Relaxed structures from a DFT study of these cases:
- a 2-atom Ru cluster on bare RuO2(110)
- a single Ru adatom on bare RuO2(110)
- a 3-atom Ru cluster on bare RuO2(110)
- a 4-atom Ru cluster on bare RuO2(110)
- a 5-atom Ru cluster on bare RuO2(110)
- a 6-atom Ru cluster on bare RuO2(110)

They can include metastable forms and reference structures, such as a clean host or a free molecule. Learned potentials proposed many of the starting structures, and made any amorphous part.

A slab (O72Ru40, net moment 8.8 μB), relaxed in r2SCAN+rVV10 with the first 36 atoms held:
112
Lattice="11.253 0 0 -4.1649 10.4539 0 0 0 27.3" pbc="T T F"
O 0 0 2
O 8.684 1.742 2
O 6.114 3.484 2
O 3.544 5.227 2
O 0.975 6.969 2
O -1.595 8.711 2
O 2.367 0.725 3.229
Ru 4.342 0.871 3.229
Ru 9.968 0.871 3.229
O 6.316 1.017 3.229
O -0.202 2.467 3.229
Ru 1.772 2.613 3.229
Ru 7.399 2.613 3.229
O 3.747 2.759 3.229
O 8.481 4.21 3.229
Ru -0.797 4.356 3.229
Ru 4.829 4.356 3.229
O 1.177 4.502 3.229
O 5.912 5.952 3.229
Ru 2.259 6.098 3.229
Ru 7.886 6.098 3.229
O -1.393 6.244 3.229
O 3.342 7.694 3.229
Ru -0.31 7.84 3.229
Ru 5.316 7.84 3.229
O 7.291 7.986 3.229
O 0.772 9.437 3.229
Ru -2.88 9.582 3.229
Ru 2.747 9.582 3.229
O 4.721 9.728 3.229
O 0 0 4.457
O 8.684 1.742 4.457
O 6.114 3.484 4.457
O 3.544 5.227 4.457
O 0.975 6.969 4.457
O -1.595 8.711 4.457
O 4.345 0.875 5.102
O 1.763 2.619 5.098
O -0.802 4.355 5.103
O 7.886 6.091 5.101
O 5.325 7.835 5.099
O 2.748 9.583 5.103
Ru 5.629 0.001 6.328
Ru 3.062 1.752 6.321
Ru 0.483 3.485 6.326
Ru -2.081 5.228 6.334
Ru 6.603 6.963 6.321
Ru 4.033 8.716 6.324
Ru 0.007 0.001 6.413
O 1.979 0.151 6.364
O 6.713 1.593 6.391
Ru 8.683 1.744 6.429
O -0.593 1.888 6.386
O 4.139 3.345 6.386
Ru 6.112 3.484 6.425
O 8.087 3.632 6.393
O 1.569 5.081 6.38
Ru 3.543 5.231 6.421
O 5.517 5.373 6.389
O -1.001 6.824 6.38
Ru 0.975 6.97 6.418
O 2.948 7.119 6.38
O 7.681 8.562 6.356
Ru -1.6 8.713 6.405
O 0.378 8.859 6.382
O 5.117 10.31 6.39
O 4.313 0.877 7.554
O 1.771 2.615 7.559
O -0.802 4.355 7.58
O 7.889 6.097 7.58
O 5.326 7.842 7.558
O 2.764 9.563 7.553
O 0.971 6.961 8.338
O -1.65 8.706 8.324
O -4.119 10.429 8.341
O 8.716 1.762 8.373
O 6.092 3.489 8.356
O 3.535 5.235 8.369
O 6.291 1.004 9.426
Ru 1.753 2.645 9.415
Ru -0.792 4.366 9.437
Ru 7.877 6.09 9.435
Ru 5.355 7.773 9.42
O 0.75 9.443 9.441
Ru 4.278 0.877 9.457
Ru 2.777 9.55 9.491
O 2.356 0.772 9.64
Ru 10.04 0.883 9.608
O -0.179 2.499 9.6
Ru 7.428 2.666 9.59
O 3.685 2.759 9.573
O 5.929 5.909 9.649
O -1.416 6.224 9.626
O 3.417 7.685 9.593
Ru -0.38 7.816 9.554
O 4.788 9.66 9.607
O 8.497 4.242 9.664
Ru 4.784 4.33 9.66
O 1.153 4.527 9.663
Ru 2.271 6.134 9.652
O 7.292 7.946 9.716
Ru -2.883 9.592 9.72
O 3.532 5.23 10.763
O -1.592 8.76 10.813
O -4.121 10.44 10.846
O 8.816 1.852 10.896
O 5.972 3.371 10.948
O 1.062 7.212 10.874
Ru 6.014 1.434 11.307
Ru 8.209 0.128 11.419
Ru 1.178 9.135 11.408
Ru 2.37 10.14 12.997

A slab (O72Ru40, net moment 3.5 μB), relaxed in RPBE with the first 36 atoms held:
112
Lattice="11.253 0 0 -4.1649 10.4539 0 0 0 27.3" pbc="T T F"
O 0 0 2
O 8.684 1.742 2
O 6.114 3.484 2
O 3.544 5.227 2
O 0.975 6.969 2
O -1.595 8.711 2
O 2.367 0.725 3.229
Ru 4.342 0.871 3.229
Ru 9.968 0.871 3.229
O 6.316 1.017 3.229
O -0.202 2.467 3.229
Ru 1.772 2.613 3.229
Ru 7.399 2.613 3.229
O 3.747 2.759 3.229
O 8.481 4.21 3.229
Ru -0.797 4.356 3.229
Ru 4.829 4.356 3.229
O 1.177 4.502 3.229
O 5.912 5.952 3.229
Ru 2.259 6.098 3.229
Ru 7.886 6.098 3.229
O -1.393 6.244 3.229
O 3.342 7.694 3.229
Ru -0.31 7.84 3.229
Ru 5.316 7.84 3.229
O 7.291 7.986 3.229
O 0.772 9.437 3.229
Ru -2.88 9.582 3.229
Ru 2.747 9.582 3.229
O 4.721 9.728 3.229
O 0 0 4.457
O 8.684 1.742 4.457
O 6.114 3.484 4.457
O 3.544 5.227 4.457
O 0.975 6.969 4.457
O -1.595 8.711 4.457
O 4.353 0.879 5.149
O 1.768 2.625 5.14
O -0.801 4.36 5.147
O 7.887 6.082 5.146
O 5.321 7.831 5.142
O 2.741 9.581 5.149
Ru 5.63 -0.001 6.403
O 1.981 0.145 6.412
Ru 3.066 1.751 6.385
O -0.594 1.885 6.429
Ru 0.484 3.491 6.385
O 1.571 5.093 6.449
Ru -2.081 5.227 6.408
Ru 6.604 6.956 6.38
O 2.941 7.118 6.448
O 7.687 8.561 6.403
Ru 4.027 8.719 6.391
O 0.37 8.857 6.45
O 5.117 10.312 6.433
Ru -4.156 10.449 6.427
O 6.724 1.594 6.463
Ru 8.692 1.738 6.494
O 4.147 3.349 6.455
Ru 6.118 3.48 6.482
O 8.089 3.62 6.464
Ru 3.542 5.234 6.487
O 5.516 5.362 6.457
O -0.999 6.833 6.453
Ru 0.971 6.975 6.474
Ru -1.602 8.716 6.473
O 1.773 2.62 7.637
O 5.319 7.829 7.628
O 4.311 0.872 7.655
O -0.802 4.352 7.674
O 7.894 6.098 7.675
O 2.771 9.575 7.673
O 0.958 6.989 8.447
O -1.655 8.719 8.435
O -4.139 10.432 8.369
O 8.73 1.747 8.492
O 6.117 3.474 8.466
O 3.53 5.241 8.471
Ru 1.758 2.657 9.53
Ru 5.352 7.775 9.514
Ru 4.282 0.886 9.602
O 6.29 1.008 9.645
Ru -0.79 4.357 9.575
Ru 7.886 6.098 9.584
O 0.76 9.456 9.637
O -0.16 2.49 9.74
Ru 7.45 2.652 9.723
O 3.691 2.765 9.695
O -1.415 6.214 9.743
O 3.413 7.686 9.72
Ru -0.397 7.832 9.697
Ru 2.792 9.548 9.677
O 4.799 9.643 9.736
O 2.343 0.794 9.767
Ru 10.125 0.812 9.784
O 8.507 4.24 9.77
Ru 4.79 4.34 9.794
O 1.147 4.539 9.768
O 5.945 5.906 9.762
Ru 2.261 6.14 9.793
O 7.266 7.968 9.773
Ru -2.99 9.673 9.837
O -1.664 8.763 10.848
O 3.522 5.227 10.899
O 8.847 1.748 11.032
O 5.971 3.391 11.147
O 1.056 7.19 11.096
O -4.154 10.445 11.179
Ru 5.991 1.469 11.56
Ru 1.14 9.101 11.622
Ru 8.146 0.095 11.734
Ru 2.287 10.177 13.261

A slab (O72Ru41, net moment 2.4 μB), relaxed in PBEsol with the first 36 atoms held:
113
Lattice="11.253 0 0 -4.1649 10.4539 0 0 0 27.3" pbc="T T F"
O 0 0 2
O 8.684 1.742 2
O 6.114 3.484 2
O 3.544 5.227 2
O 0.975 6.969 2
O -1.595 8.711 2
O 2.367 0.725 3.229
Ru 4.342 0.871 3.229
Ru 9.968 0.871 3.229
O 6.316 1.017 3.229
O -0.202 2.467 3.229
Ru 1.772 2.613 3.229
Ru 7.399 2.613 3.229
O 3.747 2.759 3.229
O 8.481 4.21 3.229
Ru -0.797 4.356 3.229
Ru 4.829 4.356 3.229
O 1.177 4.502 3.229
O 5.912 5.952 3.229
Ru 2.259 6.098 3.229
Ru 7.886 6.098 3.229
O -1.393 6.244 3.229
O 3.342 7.694 3.229
Ru -0.31 7.84 3.229
Ru 5.316 7.84 3.229
O 7.291 7.986 3.229
O 0.772 9.437 3.229
Ru -2.88 9.582 3.229
Ru 2.747 9.582 3.229
O 4.721 9.728 3.229
O 0 0 4.457
O 8.684 1.742 4.457
O 6.114 3.484 4.457
O 3.544 5.227 4.457
O 0.975 6.969 4.457
O -1.595 8.711 4.457
O 4.342 0.883 5.112
O 1.79 2.617 5.111
O -0.764 4.359 5.108
O 7.905 6.105 5.096
O 5.31 7.863 5.094
O 2.727 9.604 5.099
Ru 5.619 0.015 6.321
Ru 3.068 1.754 6.331
Ru 0.507 3.492 6.324
Ru -2.06 5.228 6.296
Ru 6.606 6.983 6.277
Ru 4.02 8.73 6.289
Ru 0.011 0.014 6.391
O 1.979 0.15 6.361
O 6.724 1.616 6.378
Ru 8.697 1.75 6.388
O -0.589 1.894 6.355
O 4.156 3.36 6.388
Ru 6.126 3.498 6.387
O 8.095 3.628 6.355
O 1.589 5.097 6.413
Ru 3.56 5.239 6.417
O 5.524 5.375 6.36
O -0.986 6.842 6.403
Ru 0.988 6.975 6.424
O 2.951 7.117 6.376
O 7.696 8.583 6.389
Ru -1.587 8.725 6.397
O 0.381 8.855 6.384
O 5.129 10.321 6.375
O -0.786 4.329 7.538
O 7.884 6.087 7.469
O 5.269 7.832 7.483
O 2.733 9.593 7.521
O 4.34 0.88 7.571
O 1.784 2.611 7.562
O 0.047 0.099 8.319
O 8.724 1.743 8.315
O 6.136 3.499 8.316
O 3.58 5.255 8.377
O 1.03 6.995 8.387
O -1.526 8.825 8.36
O -1.388 6.265 9.345
O 7.284 8.056 9.273
Ru 4.354 0.918 9.448
Ru 1.838 2.659 9.433
Ru 7.916 6.188 9.361
Ru 5.223 7.925 9.387
Ru 2.725 9.646 9.389
O 6.297 1.041 9.541
Ru -0.717 4.32 9.485
O 5.929 6.025 9.464
O 4.67 9.789 9.488
Ru 9.996 0.917 9.608
Ru 7.42 2.578 9.55
O 3.791 2.778 9.623
O 8.529 4.228 9.562
Ru 4.88 4.343 9.595
O 1.276 4.499 9.61
O 3.316 7.795 9.606
Ru -0.262 7.91 9.601
Ru -2.836 9.694 9.569
O 2.418 0.804 9.711
O -0.125 2.517 9.669
Ru 2.326 6.131 9.662
O 0.792 9.501 9.665
O 8.709 1.781 10.676
O -1.739 8.555 10.831
O 6.362 3.61 10.871
O 3.857 5.519 10.866
O -0.025 0.101 10.996
O 0.989 6.937 10.955
Ru 6.754 8.674 11.086
Ru -0.771 6.037 11.176
Ru 7.869 4.843 11.425
Ru 5.715 6.231 11.37
Ru 8.394 7.111 11.787

A slab (O72Ru41, net moment 2.7 μB), relaxed in PBEsol with the first 36 atoms held:
113
Lattice="11.253 0 0 -4.1649 10.4539 0 0 0 27.3" pbc="T T F"
O 0 0 2
O 8.684 1.742 2
O 6.114 3.484 2
O 3.544 5.227 2
O 0.975 6.969 2
O -1.595 8.711 2
O 2.367 0.725 3.229
Ru 4.342 0.871 3.229
Ru 9.968 0.871 3.229
O 6.316 1.017 3.229
O -0.202 2.467 3.229
Ru 1.772 2.613 3.229
Ru 7.399 2.613 3.229
O 3.747 2.759 3.229
O 8.481 4.21 3.229
Ru -0.797 4.356 3.229
Ru 4.829 4.356 3.229
O 1.177 4.502 3.229
O 5.912 5.952 3.229
Ru 2.259 6.098 3.229
Ru 7.886 6.098 3.229
O -1.393 6.244 3.229
O 3.342 7.694 3.229
Ru -0.31 7.84 3.229
Ru 5.316 7.84 3.229
O 7.291 7.986 3.229
O 0.772 9.437 3.229
Ru -2.88 9.582 3.229
Ru 2.747 9.582 3.229
O 4.721 9.728 3.229
O 0 0 4.457
O 8.684 1.742 4.457
O 6.114 3.484 4.457
O 3.544 5.227 4.457
O 0.975 6.969 4.457
O -1.595 8.711 4.457
O 4.362 0.878 5.112
O 1.809 2.618 5.107
O -0.785 4.364 5.099
O 7.876 6.119 5.101
O 5.3 7.858 5.105
O 2.748 9.598 5.112
Ru 5.638 0.011 6.331
O 1.979 0.154 6.347
Ru 3.078 1.751 6.327
O -0.586 1.882 6.346
Ru 0.509 3.478 6.293
Ru -2.085 5.247 6.286
Ru 6.593 6.979 6.305
Ru 4.023 8.727 6.324
Ru 0.015 0.005 6.391
O 6.727 1.616 6.399
Ru 8.697 1.753 6.386
O 4.158 3.356 6.407
Ru 6.128 3.496 6.42
O 8.093 3.634 6.356
O 1.577 5.099 6.399
Ru 3.554 5.233 6.42
O 5.518 5.372 6.374
O -0.99 6.841 6.368
Ru 0.978 6.984 6.4
O 2.948 7.113 6.382
O 7.693 8.576 6.362
Ru -1.589 8.726 6.374
O 0.381 8.863 6.356
O 5.13 10.325 6.386
O 1.785 2.591 7.546
O -0.807 4.317 7.453
O 7.834 6.097 7.524
O 5.306 7.854 7.522
O 4.355 0.87 7.562
O 2.74 9.589 7.573
O 0.052 0.021 8.326
O 8.722 1.747 8.311
O 1.036 7.086 8.346
O -1.568 8.812 8.28
O 6.155 3.513 8.378
O 3.599 5.258 8.38
O -1.395 6.327 9.123
Ru -0.783 4.477 9.349
Ru 4.412 0.902 9.433
O 1.188 4.526 9.39
Ru 5.316 7.897 9.386
Ru 1.853 2.586 9.497
O 8.516 4.287 9.502
Ru 7.899 6.222 9.475
Ru -0.351 7.914 9.546
O 7.263 8.05 9.482
Ru 2.742 9.623 9.454
Ru 10.004 0.855 9.57
O 6.368 1.036 9.644
O -0.143 2.496 9.586
Ru 7.473 2.599 9.576
O 3.842 2.753 9.605
O 5.911 6.061 9.633
Ru 2.307 6.183 9.582
O 3.373 7.762 9.637
Ru -2.836 9.604 9.591
O 4.702 9.751 9.555
O 2.451 0.767 9.674
Ru 4.89 4.402 9.651
O 0.779 9.486 9.686
O 0.034 0.009 10.662
O 0.813 6.864 10.775
O 8.996 1.971 10.871
O 6.394 3.747 10.865
O 3.49 5.144 10.88
O -1.797 8.457 10.926
Ru 1.699 4.258 11.251
Ru 8.069 4.616 11.401
Ru -0.819 3.281 11.464
Ru -0.438 5.585 11.582
Ru -2.409 6.838 11.805

A slab (O72Ru41, net moment 2.9 μB), relaxed in PBEsol with the first 36 atoms held:
113
Lattice="11.253 0 0 -4.1649 10.4539 0 0 0 27.3" pbc="T T F"
O 0 0 2
O 8.684 1.742 2
O 6.114 3.484 2
O 3.544 5.227 2
O 0.975 6.969 2
O -1.595 8.711 2
O 2.367 0.725 3.229
Ru 4.342 0.871 3.229
Ru 9.968 0.871 3.229
O 6.316 1.017 3.229
O -0.202 2.467 3.229
Ru 1.772 2.613 3.229
Ru 7.399 2.613 3.229
O 3.747 2.759 3.229
O 8.481 4.21 3.229
Ru -0.797 4.356 3.229
Ru 4.829 4.356 3.229
O 1.177 4.502 3.229
O 5.912 5.952 3.229
Ru 2.259 6.098 3.229
Ru 7.886 6.098 3.229
O -1.393 6.244 3.229
O 3.342 7.694 3.229
Ru -0.31 7.84 3.229
Ru 5.316 7.84 3.229
O 7.291 7.986 3.229
O 0.772 9.437 3.229
Ru -2.88 9.582 3.229
Ru 2.747 9.582 3.229
O 4.721 9.728 3.229
O 0 0 4.457
O 8.684 1.742 4.457
O 6.114 3.484 4.457
O 3.544 5.227 4.457
O 0.975 6.969 4.457
O -1.595 8.711 4.457
O 4.333 0.875 5.111
O 1.754 2.613 5.111
O -0.807 4.347 5.112
O 7.888 6.083 5.109
O 5.33 7.824 5.101
O 2.743 9.577 5.105
Ru 3.052 1.745 6.32
Ru 0.476 3.483 6.324
Ru 9.167 5.218 6.328
Ru 6.609 6.955 6.312
Ru 4.033 8.704 6.296
Ru 1.455 10.449 6.307
O 1.971 0.131 6.384
O 6.706 1.597 6.361
Ru 8.672 1.737 6.407
O -0.609 1.872 6.392
O 4.138 3.345 6.363
Ru 6.106 3.478 6.392
O 8.075 3.615 6.389
O 1.567 5.085 6.364
Ru 3.533 5.224 6.401
O 5.504 5.357 6.389
O -0.999 6.823 6.364
Ru 0.967 6.965 6.389
O 2.937 7.106 6.374
O 7.689 8.565 6.367
Ru -1.596 8.703 6.398
O 0.372 8.848 6.372
O 5.112 10.312 6.363
Ru 7.085 10.446 6.391
O 4.334 0.906 7.534
O 1.769 2.629 7.541
O 5.324 7.827 7.505
O 2.776 9.572 7.505
O -0.81 4.354 7.56
O 7.894 6.085 7.555
O 8.656 1.719 8.347
O 6.074 3.463 8.325
O 3.492 5.181 8.339
O 0.944 6.906 8.315
O -1.638 8.648 8.329
O 7.049 10.413 8.314
O 0.765 9.383 9.21
Ru 1.703 2.578 9.408
Ru -0.839 4.328 9.433
Ru 7.895 6.053 9.43
Ru 5.329 7.77 9.368
Ru 2.743 9.484 9.446
O 2.311 0.717 9.474
Ru 4.283 0.768 9.485
O 6.293 0.937 9.486
O -0.246 2.452 9.537
O 5.932 5.913 9.534
O 3.379 7.64 9.491
Ru -0.303 7.804 9.542
Ru 9.944 0.795 9.587
Ru 7.352 2.62 9.564
O 8.455 4.186 9.617
Ru 4.785 4.346 9.598
O 1.105 4.462 9.627
Ru 2.227 6.082 9.609
O -1.397 6.208 9.646
O 7.277 7.913 9.574
Ru -2.928 9.554 9.571
O 4.712 9.615 9.555
O 3.653 2.691 9.74
O 3.517 5.224 10.677
O 7.07 10.422 10.679
O 8.602 1.526 10.833
O 5.88 3.29 10.85
O -1.556 8.867 10.846
O 1.164 7.264 10.883
Ru 6.949 0.681 11.433
Ru 4.801 1.806 11.671
Ru -0.272 9.966 11.744
Ru 1.72 8.964 11.775
Ru 5.696 0.471 13.393

A slab (O72Ru41, net moment 4.6 μB), relaxed in PBEsol with the first 36 atoms held:
113
Lattice="11.253 0 0 -4.1649 10.4539 0 0 0 27.3" pbc="T T F"
O 0 0 2
O 8.684 1.742 2
O 6.114 3.484 2
O 3.544 5.227 2
O 0.975 6.969 2
O -1.595 8.711 2
O 2.367 0.725 3.229
Ru 4.342 0.871 3.229
Ru 9.968 0.871 3.229
O 6.316 1.017 3.229
O -0.202 2.467 3.229
Ru 1.772 2.613 3.229
Ru 7.399 2.613 3.229
O 3.747 2.759 3.229
O 8.481 4.21 3.229
Ru -0.797 4.356 3.229
Ru 4.829 4.356 3.229
O 1.177 4.502 3.229
O 5.912 5.952 3.229
Ru 2.259 6.098 3.229
Ru 7.886 6.098 3.229
O -1.393 6.244 3.229
O 3.342 7.694 3.229
Ru -0.31 7.84 3.229
Ru 5.316 7.84 3.229
O 7.291 7.986 3.229
O 0.772 9.437 3.229
Ru -2.88 9.582 3.229
Ru 2.747 9.582 3.229
O 4.721 9.728 3.229
O 0 0 4.457
O 8.684 1.742 4.457
O 6.114 3.484 4.457
O 3.544 5.227 4.457
O 0.975 6.969 4.457
O -1.595 8.711 4.457
O 4.364 0.878 5.11
O 1.81 2.62 5.105
O -0.785 4.365 5.097
O 7.876 6.119 5.1
O 5.3 7.859 5.104
O 2.749 9.598 5.111
Ru 5.639 0.011 6.329
O 1.979 0.154 6.344
Ru 3.078 1.752 6.322
O -0.586 1.882 6.344
Ru 0.508 3.479 6.289
Ru -2.084 5.248 6.283
Ru 6.592 6.979 6.303
Ru 4.023 8.727 6.323
Ru 0.016 0.005 6.394
O 6.728 1.617 6.399
Ru 8.697 1.753 6.389
O 4.159 3.356 6.41
Ru 6.129 3.497 6.427
O 8.093 3.634 6.356
O 1.577 5.101 6.398
Ru 3.554 5.234 6.425
O 5.518 5.373 6.377
O -0.99 6.841 6.366
Ru 0.978 6.985 6.405
O 2.948 7.113 6.383
O 7.693 8.577 6.363
Ru -1.59 8.727 6.374
O 0.382 8.864 6.354
O 5.13 10.326 6.386
O -0.809 4.318 7.449
O 1.786 2.59 7.539
O 7.835 6.098 7.521
O 5.307 7.857 7.521
O 4.355 0.87 7.559
O 2.74 9.589 7.572
O 0.053 0.018 8.327
O 8.726 1.751 8.313
O 1.035 7.09 8.347
O -1.57 8.813 8.277
O 6.155 3.514 8.38
O 3.596 5.258 8.381
O -1.399 6.33 9.131
Ru -0.785 4.479 9.344
Ru 4.414 0.906 9.429
O 1.178 4.533 9.366
Ru 5.314 7.9 9.386
Ru 1.853 2.587 9.489
O 8.518 4.288 9.497
Ru 7.894 6.223 9.47
Ru -0.357 7.918 9.548
O 7.264 8.049 9.481
Ru 2.742 9.626 9.452
Ru 10.007 0.856 9.572
O 6.37 1.037 9.64
O -0.139 2.496 9.58
Ru 7.474 2.604 9.575
O 3.844 2.757 9.594
O 5.906 6.066 9.621
Ru 2.303 6.184 9.582
O 3.372 7.765 9.637
Ru -2.832 9.601 9.593
O 4.702 9.754 9.552
O 2.452 0.77 9.673
Ru 4.886 4.407 9.655
O 0.777 9.492 9.687
O 0.037 0.007 10.66
O 0.804 6.861 10.772
O 9.006 1.981 10.871
O 6.383 3.759 10.859
O 3.507 5.172 10.906
O -1.794 8.448 10.932
Ru 1.731 4.266 11.215
Ru 8.05 4.634 11.391
Ru -0.805 3.278 11.46
Ru -0.425 5.569 11.593
Ru -2.397 6.825 11.819

A slab (O72Ru41, net moment 4.2 μB), relaxed in PBEsol with the first 36 atoms held:
113
Lattice="11.253 0 0 -4.1649 10.4539 0 0 0 27.3" pbc="T T F"
O 0 0 2
O 8.684 1.742 2
O 6.114 3.484 2
O 3.544 5.227 2
O 0.975 6.969 2
O -1.595 8.711 2
O 2.367 0.725 3.229
Ru 4.342 0.871 3.229
Ru 9.968 0.871 3.229
O 6.316 1.017 3.229
O -0.202 2.467 3.229
Ru 1.772 2.613 3.229
Ru 7.399 2.613 3.229
O 3.747 2.759 3.229
O 8.481 4.21 3.229
Ru -0.797 4.356 3.229
Ru 4.829 4.356 3.229
O 1.177 4.502 3.229
O 5.912 5.952 3.229
Ru 2.259 6.098 3.229
Ru 7.886 6.098 3.229
O -1.393 6.244 3.229
O 3.342 7.694 3.229
Ru -0.31 7.84 3.229
Ru 5.316 7.84 3.229
O 7.291 7.986 3.229
O 0.772 9.437 3.229
Ru -2.88 9.582 3.229
Ru 2.747 9.582 3.229
O 4.721 9.728 3.229
O 0 0 4.457
O 8.684 1.742 4.457
O 6.114 3.484 4.457
O 3.544 5.227 4.457
O 0.975 6.969 4.457
O -1.595 8.711 4.457
O 4.333 0.873 5.109
O 1.754 2.613 5.109
O -0.806 4.349 5.111
O 7.888 6.083 5.108
O 5.33 7.824 5.1
O 2.742 9.577 5.103
Ru 3.052 1.744 6.315
Ru 0.477 3.483 6.32
Ru 9.167 5.218 6.326
Ru 6.609 6.955 6.308
Ru 4.033 8.705 6.293
Ru 1.455 10.449 6.305
O 1.971 0.13 6.386
O 6.705 1.597 6.36
Ru 8.672 1.737 6.413
O -0.61 1.872 6.391
O 4.137 3.345 6.362
Ru 6.105 3.478 6.395
O 8.074 3.616 6.391
O 1.568 5.086 6.363
Ru 3.533 5.224 6.407
O 5.504 5.357 6.387
O -0.999 6.823 6.366
Ru 0.968 6.965 6.393
O 2.938 7.105 6.373
O 7.69 8.566 6.365
Ru -1.595 8.703 6.403
O 0.372 8.848 6.372
O 5.112 10.313 6.365
Ru 7.085 10.446 6.396
O 4.333 0.907 7.531
O 1.768 2.626 7.533
O 5.324 7.826 7.5
O 2.777 9.572 7.503
O -0.81 4.353 7.556
O 7.894 6.086 7.551
O 6.071 3.46 8.321
O 3.493 5.18 8.341
O 0.944 6.905 8.314
O -1.638 8.65 8.331
O 7.049 10.411 8.315
O 8.653 1.715 8.351
O 0.763 9.378 9.215
Ru 1.701 2.575 9.4
Ru -0.844 4.323 9.431
Ru 7.891 6.051 9.426
Ru 5.328 7.768 9.364
Ru 2.739 9.479 9.443
O 2.309 0.716 9.472
Ru 4.28 0.767 9.483
O 6.288 0.935 9.486
O -0.246 2.45 9.532
O 5.931 5.912 9.528
O 3.378 7.636 9.491
Ru -0.305 7.799 9.542
Ru 9.945 0.79 9.586
Ru 7.346 2.62 9.565
O 8.452 4.184 9.61
Ru 4.785 4.34 9.599
O 1.099 4.458 9.626
Ru 2.225 6.077 9.607
O -1.398 6.205 9.641
O 7.276 7.91 9.575
Ru -2.929 9.554 9.572
O 4.712 9.611 9.555
O 3.65 2.691 9.724
O 3.52 5.225 10.671
O 7.072 10.429 10.684
O 8.599 1.523 10.824
O -1.553 8.865 10.844
O 5.873 3.282 10.857
O 1.161 7.26 10.88
Ru 6.953 0.67 11.43
Ru 4.809 1.799 11.676
Ru -0.263 9.957 11.74
Ru 1.73 8.951 11.782
Ru 5.703 0.469 13.396

A slab (O72Ru41, net moment 8.8 μB), relaxed in r2SCAN+rVV10 with the first 36 atoms held:
113
Lattice="11.253 0 0 -4.1649 10.4539 0 0 0 27.3" pbc="T T F"
O 0 0 2
O 8.684 1.742 2
O 6.114 3.484 2
O 3.544 5.227 2
O 0.975 6.969 2
O -1.595 8.711 2
O 2.367 0.725 3.229
Ru 4.342 0.871 3.229
Ru 9.968 0.871 3.229
O 6.316 1.017 3.229
O -0.202 2.467 3.229
Ru 1.772 2.613 3.229
Ru 7.399 2.613 3.229
O 3.747 2.759 3.229
O 8.481 4.21 3.229
Ru -0.797 4.356 3.229
Ru 4.829 4.356 3.229
O 1.177 4.502 3.229
O 5.912 5.952 3.229
Ru 2.259 6.098 3.229
Ru 7.886 6.098 3.229
O -1.393 6.244 3.229
O 3.342 7.694 3.229
Ru -0.31 7.84 3.229
Ru 5.316 7.84 3.229
O 7.291 7.986 3.229
O 0.772 9.437 3.229
Ru -2.88 9.582 3.229
Ru 2.747 9.582 3.229
O 4.721 9.728 3.229
O 0 0 4.457
O 8.684 1.742 4.457
O 6.114 3.484 4.457
O 3.544 5.227 4.457
O 0.975 6.969 4.457
O -1.595 8.711 4.457
O 4.352 0.877 5.105
O 1.799 2.618 5.105
O -0.785 4.361 5.1
O 7.884 6.119 5.097
O 5.305 7.856 5.098
O 2.748 9.595 5.102
Ru 5.631 0.007 6.333
Ru 3.068 1.756 6.343
Ru 0.506 3.482 6.323
Ru -2.08 5.244 6.309
Ru 6.601 6.976 6.321
Ru 4.027 8.724 6.329
Ru 0.012 0.007 6.41
O 1.982 0.159 6.37
O 6.716 1.602 6.398
Ru 8.693 1.753 6.405
O -0.585 1.892 6.365
O 4.15 3.346 6.417
Ru 6.127 3.492 6.431
O 8.097 3.64 6.366
O 1.577 5.089 6.408
Ru 3.558 5.233 6.43
O 5.528 5.377 6.379
O -0.993 6.832 6.38
Ru 0.982 6.98 6.414
O 2.958 7.121 6.388
O 7.688 8.57 6.381
Ru -1.587 8.725 6.403
O 0.386 8.868 6.365
O 5.121 10.315 6.394
O -0.804 4.328 7.505
O 4.345 0.862 7.589
O 1.773 2.587 7.591
O 7.836 6.096 7.551
O 5.309 7.846 7.555
O 2.739 9.584 7.6
O 8.702 1.752 8.326
O 1.045 7.075 8.35
O -1.564 8.796 8.321
O 0.04 0.023 8.352
O 6.155 3.486 8.382
O 3.604 5.255 8.382
O -1.391 6.302 9.168
Ru 4.401 0.877 9.446
Ru -0.782 4.444 9.412
O 1.212 4.522 9.437
Ru 5.312 7.89 9.41
Ru 1.843 2.573 9.536
Ru 7.89 6.193 9.498
O 7.25 8.038 9.52
Ru 2.736 9.612 9.458
Ru 9.99 0.857 9.608
O -0.157 2.489 9.623
Ru 7.449 2.58 9.606
O 3.844 2.734 9.621
O 8.497 4.272 9.567
O 5.899 6.042 9.647
Ru 2.322 6.173 9.592
Ru -0.333 7.878 9.567
Ru -2.863 9.596 9.636
O 4.696 9.756 9.602
O 2.434 0.748 9.718
O 6.35 1.023 9.739
Ru 4.887 4.377 9.656
O 3.372 7.753 9.719
O 0.775 9.458 9.779
O 0.01 0.004 10.748
O 8.969 1.943 10.915
O 6.36 3.706 10.923
O 3.455 5.097 10.9
O 0.892 6.882 10.866
O -1.77 8.451 10.906
Ru 1.694 4.197 11.31
Ru 8.04 4.59 11.468
Ru -0.851 3.269 11.563
Ru -0.418 5.66 11.604
Ru -2.455 6.825 11.808
